Relaxed crystal structures

AuTaNb2O8 (C2/c), relaxed in r2SCAN:
{"group": "C2/c", "cell": {"a": 22.502, "b": 5.856, "c": 5.039, "beta": 88.63}, "sites": [["Au", "4d", 0.25, 0.75, 0], ["Ta", "4e", 0, 0.1753, 0.25], ["Nb", "8f", 0.1132, 0.6793, 0.239], ["O", "8f", 0.0477, 0.112, 0.9179], ["O", "8f", 0.0527, 0.3678, 0.4216], ["O", "8f", 0.1437, 0.3998, 0.0655], ["O", "8f", 0.1676, 0.8632, 0.0934]]}

TlBa2IrNb2O9 (R-3m), relaxed in r2SCAN:
{"group": "R-3m", "cell": {"a": 5.838, "c": 22.352}, "sites": [["Tl", "3a", 0, 0, 0], ["Ba", "6c", 0, 0, 0.2115], ["Ir", "3b", 0, 0, 0.5], ["Nb", "6c", 0, 0, 0.382], ["O", "9e", 0.5, 0, 0], ["O", "18h", 0.1804, 0.8196, 0.1065]]}

CaAu3Ta6Nb5O30 (R3), relaxed in r2SCAN:
{"group": "R3", "cell": {"a": 6.251, "c": 49.452}, "sites": [["Ca", "3a", 0, 0, 0.2713], ["Au", "9b", 0.8352, 0.1686, 0.0649], ["Nb", "9b", 0.361, 0.0041, -0.001], ["Nb", "3a", 0, 0, 0.3992], ["Nb", "3a", 0, 0, 0.6024], ["Ta", "9b", 0.6687, 0.9725, 0.132], ["Ta", "9b", 0.6663, 0.9743, 0.2081], ["O", "9b", 0.7555, 0.0001, -0.0006], ["O", "3a", 0, 0, 0.3254], ["O", "3a", 0, 0, 0.675], ["O", "9b", 0.077, 0.4342, 0.0391], ["O", "9b", 0.4352, 0.0552, 0.9613], ["O", "9b", 0.5935, 0.9055, 0.0909], ["O", "9b", 0.6674, 0.5811, 0.131], ["O", "3a", 0, 0, 0.4683], ["O", "3a", 0, 0, 0.1232], ["O", "9b", 0.7027, -0.0435, 0.1698], ["O", "9b", 0.6669, 0.5785, 0.2091], ["O", "3a", 0, 0, 0.537], ["O", "3a", 0, 0, 0.2163], ["O", "9b", 0.6152, 0.9016, 0.248]]}

CaAu3Ta9Nb2O30 (R3), relaxed in r2SCAN:
{"group": "R3", "cell": {"a": 6.246, "c": 49.474}, "sites": [["Ca", "3a", 0, 0, 0.2709], ["Au", "9b", 0.8352, 0.1686, 0.0649], ["Ta", "9b", 0.3613, 0.0032, -0.0008], ["Nb", "3a", 0, 0, 0.3995], ["Nb", "3a", 0, 0, 0.6029], ["Ta", "9b", 0.669, 0.9722, 0.1323], ["Ta", "9b", 0.6658, 0.9739, 0.2084], ["O", "9b", 0.7541, 0, -0.0006], ["O", "3a", 0, 0, 0.3257], ["O", "3a", 0, 0, 0.6748], ["O", "9b", 0.0764, 0.4343, 0.039], ["O", "9b", 0.434, 0.0537, 0.9613], ["O", "9b", 0.5933, 0.9056, 0.0909], ["O", "9b", 0.6672, 0.5815, 0.131], ["O", "3a", 0, 0, 0.4682], ["O", "3a", 0, 0, 0.1231], ["O", "9b", 0.7032, -0.0431, 0.1698], ["O", "9b", 0.6671, 0.5788, 0.2091], ["O", "3a", 0, 0, 0.5368], ["O", "3a", 0, 0, 0.2165], ["O", "9b", 0.6141, 0.9009, 0.248]]}
